Relaxed crystal structures

BaCr2O7 (C2/c), relaxed in r2SCAN:
{"group": "C2/c", "cell": {"a": 16.26, "b": 16.601, "c": 9.518, "beta": 92.76}, "sites": [["Ba", "4e", 0, 0.0377, 0.25], ["Ba", "4e", 0, 0.4573, 0.25], ["Ba", "8f", 0.2056, 0.2558, 0.2149], ["Cr", "8f", 0.0635, 0.1908, 0.9395], ["Cr", "8f", 0.082, 0.3263, 0.54], ["Cr", "8f", 0.1712, 0.0796, 0.5009], ["Cr", "8f", 0.1935, 0.4415, 0.9934], ["O", "8f", 0.0257, 0.2465, 0.6072], ["O", "8f", 0.0416, 0.4119, 0.5783], ["O", "8f", 0.0607, 0.1691, 0.1049], ["O", "8f", 0.0653, 0.1108, 0.8473], ["O", "8f", 0.0805, 0.3199, 0.3697], ["O", "8f", 0.096, 0.0227, 0.5447], ["O", "8f", 0.1367, 0.1374, 0.3747], ["O", "8f", 0.1371, 0.4021, 0.1121], ["O", "8f", 0.1382, 0.4767, 0.8645], ["O", "8f", 0.1448, 0.245, 0.9199], ["O", "8f", 0.1743, 0.3177, 0.6047], ["O", "8f", 0.2086, 0.129, 0.6332], ["O", "8f", 0.2439, 0.1249, 0.0604], ["O", "8f", 0.2474, 0.0195, 0.43]]}

BaB4O7 (P2/c), relaxed in r2SCAN:
{"group": "P2/c", "cell": {"a": 10.173, "b": 4.395, "c": 7.254, "beta": 111.68}, "sites": [["Ba", "2e", 0, 0.2481, 0.25], ["B", "4g", 0.26, 0.8081, 0.2476], ["B", "4g", 0.3889, 0.313, 0.2872], ["O", "4g", 0.1261, 0.7253, 0.152], ["O", "4g", 0.285, 0.1208, 0.2957], ["O", "4g", 0.3768, 0.6193, 0.3097], ["O", "2f", 0.5, 0.1922, 0.25]]}

BaB2O4 (C2/c), relaxed in r2SCAN:
{"group": "C2/c", "cell": {"a": 13.105, "b": 4.402, "c": 7.141, "beta": 106.7}, "sites": [["Ba", "4e", 0, 0.2616, 0.25], ["B", "8f", 0.1961, 0.8358, 0.2116], ["O", "8f", 0.0958, 0.7445, 0.142], ["O", "8f", 0.2137, 0.1514, 0.2386]]}

Ba7B16O31 (C2), relaxed in r2SCAN:
{"group": "C2", "cell": {"a": 7.183, "b": 4.405, "c": 47.329, "beta": 94.62}, "sites": [["Ba", "2a", 0, 0.26, 0], ["Ba", "4c", 0.069, 0.7601, 0.1325], ["Ba", "4c", 0.1391, 0.26, 0.265], ["Ba", "4c", 0.2102, 0.7594, 0.3975], ["B", "4c", 0.8944, 0.8325, 0.052], ["B", "4c", 0.909, 0.3325, 0.0805], ["B", "4c", 0.2291, 0.3324, 0.1845], ["B", "4c", 0.2441, 0.8324, 0.213], ["B", "4c", 0.0342, 0.8323, 0.317], ["B", "4c", 0.0496, 0.3323, 0.3454], ["B", "4c", 0.3747, 0.329, 0.4497], ["B", "4c", 0.4097, 0.8364, 0.4761], ["O", "4c", 0.8529, 0.7425, 0.0255], ["O", "4c", 0.9151, 0.1478, 0.0567], ["O", "4c", 0.9248, 0.6478, 0.0757], ["O", "4c", 0.895, 0.2425, 0.107], ["O", "4c", 0.2431, 0.2425, 0.158], ["O", "4c", 0.2132, 0.6476, 0.1892], ["O", "4c", 0.2232, 0.1476, 0.2082], ["O", "4c", 0.2861, 0.7425, 0.2395], ["O", "4c", 0.9921, 0.7424, 0.2905], ["O", "4c", 0.055, 0.1476, 0.3217], ["O", "4c", 0.0653, 0.6476, 0.3407], ["O", "4c", 0.0361, 0.2424, 0.372], ["O", "4c", 0.3846, 0.2439, 0.4229], ["O", "4c", 0.3477, 0.6433, 0.4546], ["O", "4c", 0.3832, 0.1422, 0.4732], ["O", "2b", 0, 0.2166, 0.5]]}

BaB2O4 (P21/c), relaxed in r2SCAN:
{"group": "P2_1/c", "cell": {"a": 4.172, "b": 12.497, "c": 4.41, "beta": 120.7}, "sites": [["Ba", "2a", 0, 0, 0], ["B", "4e", 0.7345, 0.1963, 0.445], ["O", "4e", 0.6793, 0.0961, 0.3287], ["O", "4e", 0.7709, 0.2142, 0.7775]]}

BaB4O7 (Ama2), relaxed in r2SCAN:
{"group": "Ama2", "cell": {"a": 20.167, "b": 7.054, "c": 4.391}, "sites": [["Ba", "4a", 0, 0, 0.26], ["B", "8c", 0.1231, 0.8675, 0.8333], ["B", "8c", 0.1878, 0.8792, 0.3417], ["O", "8c", 0.0606, 0.8422, 0.7449], ["O", "8c", 0.1337, 0.8836, 0.1508], ["O", "8c", 0.1784, 0.8831, 0.6494], ["O", "4b", 0.25, 0.8729, 0.2206]]}

Ba6B14O27 (C2), relaxed in r2SCAN:
{"group": "C2", "cell": {"a": 7.18, "b": 4.403, "c": 41.341, "beta": 97.69}, "sites": [["Ba", "4c", 0.9422, 0.7598, 0.0764], ["Ba", "4c", 0.0588, 0.26, 0.229], ["Ba", "4c", 0.1768, 0.7596, 0.3816], ["B", "4c", 0.7538, 0.3364, 0.0165], ["B", "4c", 0.1209, 0.3326, 0.1363], ["B", "4c", 0.1456, 0.8326, 0.1691], ["B", "4c", 0.9722, 0.8326, 0.2889], ["B", "4c", 0.9976, 0.3326, 0.3217], ["B", "4c", 0.3599, 0.3294, 0.4418], ["B", "4c", 0.4033, 0.8369, 0.4723], ["O", "4c", 0.7618, 0.2446, 0.0473], ["O", "4c", 0.7624, 0.6526, 0.0111], ["O", "4c", 0.126, 0.2425, 0.1058], ["O", "4c", 0.1064, 0.6479, 0.1418], ["O", "4c", 0.1231, 0.1479, 0.1637], ["O", "4c", 0.1967, 0.7425, 0.1996], ["O", "4c", 0.9209, 0.7425, 0.2584], ["O", "4c", 0.9946, 0.1479, 0.2944], ["O", "4c", 0.0116, 0.6479, 0.3163], ["O", "4c", 0.9937, 0.2425, 0.3523], ["O", "4c", 0.3602, 0.2441, 0.4109], ["O", "4c", 0.3352, 0.6439, 0.4474], ["O", "4c", 0.3764, 0.1428, 0.4688], ["O", "2b", 0, 0.217, 0.5]]}

Ba7B16O31 (P1), relaxed in r2SCAN:
{"group": "P1", "cell": {"a": 4.404, "b": 4.199, "c": 47.65, "alpha": 91.95, "beta": 90, "gamma": 121.62}, "sites": [["Ba", "1a", 0.26, 0, 0], ["Ba", "1a", 0.529, 0.5377, 0.1316], ["Ba", "1a", 0.0646, 0.6085, 0.2631], ["Ba", "1a", 0.5995, 0.6784, 0.3946], ["Ba", "1a", 0.1345, 0.7483, 0.526], ["Ba", "1a", 0.6695, 0.8183, 0.6575], ["Ba", "1a", 0.2038, 0.8872, 0.789], ["B", "1a", 0.7089, 0.7437, 0.0516], ["B", "1a", 0.2341, 0.7942, 0.08], ["B", "1a", 0.9835, 0.3003, 0.1833], ["B", "1a", 0.4914, 0.316, 0.2115], ["B", "1a", 0.7837, 0.9009, 0.3147], ["B", "1a", 0.2912, 0.9158, 0.3429], ["B", "1a", 0.0537, 0.4409, 0.4462], ["B", "1a", 0.5612, 0.4558, 0.4744], ["B", "1a", 0.8536, 0.0408, 0.5777], ["B", "1a", 0.3612, 0.0558, 0.6059], ["B", "1a", 0.1237, 0.5806, 0.7091], ["B", "1a", 0.6309, 0.5951, 0.7373], ["B", "1a", 0.9231, 0.1829, 0.8407], ["B", "1a", 0.4275, 0.1745, 0.8681], ["B", "1a", 0.4413, 0.202, 0.9208], ["B", "1a", 0.9519, 0.2403, 0.9482], ["O", "1a", 0.5943, 0.6982, 0.0252], ["O", "1a", 0.039, 0.7716, 0.0562], ["O", "1a", 0.5366, 0.7666, 0.0754], ["O", "1a", 0.1648, 0.8392, 0.1065], ["O", "1a", 0.8581, 0.2299, 0.157], ["O", "1a", 0.3185, 0.3396, 0.1879], ["O", "1a", 0.8235, 0.3498, 0.2068], ["O", "1a", 0.3806, 0.275, 0.2378], ["O", "1a", 0.714, 0.9419, 0.2884], ["O", "1a", 0.0822, 0.8672, 0.3194], ["O", "1a", 0.5872, 0.8772, 0.3383], ["O", "1a", 0.2355, 0.9849, 0.3692], ["O", "1a", 0.929, 0.3719, 0.4199], ["O", "1a", 0.3883, 0.4794, 0.4509], ["O", "1a", 0.8933, 0.4895, 0.4697], ["O", "1a", 0.4505, 0.4148, 0.5007], ["O", "1a", 0.7839, 0.0818, 0.5514], ["O", "1a", 0.1521, 0.0071, 0.5823], ["O", "1a", 0.6571, 0.0172, 0.6012], ["O", "1a", 0.3055, 0.1249, 0.6322], ["O", "1a", 0.999, 0.5118, 0.6828], ["O", "1a", 0.4582, 0.6192, 0.7138], ["O", "1a", 0.9632, 0.6291, 0.7327], ["O", "1a", 0.5199, 0.5535, 0.7636], ["O", "1a", 0.854, 0.2194, 0.8143], ["O", "1a", 0.2252, 0.1531, 0.8453], ["O", "1a", 0.7293, 0.1643, 0.8641], ["O", "1a", 0.3204, 0.2014, 0.8945], ["O", "1a", 0.745, 0.1957, 0.9248], ["O", "1a", 0.251, 0.2047, 0.9437], ["O", "1a", 0.8976, 0.3066, 0.9747]]}

Ba7B16O31 (C2), relaxed in r2SCAN:
{"group": "C2", "cell": {"a": 7.512, "b": 4.424, "c": 44.906, "beta": 95.54}, "sites": [["Ba", "2a", 0, 0.26, 0], ["Ba", "4c", 0.0818, 0.7596, 0.1377], ["Ba", "4c", 0.1614, 0.2594, 0.2754], ["Ba", "4c", 0.2487, 0.7452, 0.4137], ["B", "4c", 0.8961, 0.8271, 0.0538], ["B", "4c", 0.9143, 0.3272, 0.0839], ["B", "4c", 0.249, 0.327, 0.1915], ["B", "4c", 0.2664, 0.827, 0.2216], ["B", "4c", 0.0558, 0.8268, 0.3292], ["B", "4c", 0.0778, 0.3269, 0.3594], ["B", "4c", 0.6409, 0.7244, 0.4606], ["B", "4c", 0.9817, 0.7477, 0.4706], ["O", "4c", 0.8498, 0.7397, 0.0259], ["O", "4c", 0.9191, 0.1409, 0.059], ["O", "4c", 0.931, 0.6409, 0.0787], ["O", "4c", 0.9017, 0.2396, 0.1119], ["O", "4c", 0.2621, 0.2394, 0.1635], ["O", "4c", 0.2323, 0.6407, 0.1967], ["O", "4c", 0.2437, 0.1407, 0.2164], ["O", "4c", 0.3118, 0.7393, 0.2496], ["O", "4c", 0.0115, 0.7396, 0.3012], ["O", "4c", 0.0775, 0.1408, 0.3345], ["O", "4c", 0.0888, 0.6408, 0.3541], ["O", "4c", 0.0738, 0.2393, 0.3877], ["O", "4c", 0.8097, 0.6135, 0.4598], ["O", "4c", 0.6184, 0.0252, 0.4634], ["O", "4c", 0.507, 0.5207, 0.4507], ["O", "2b", 0, 0.8541, 0.5]]}
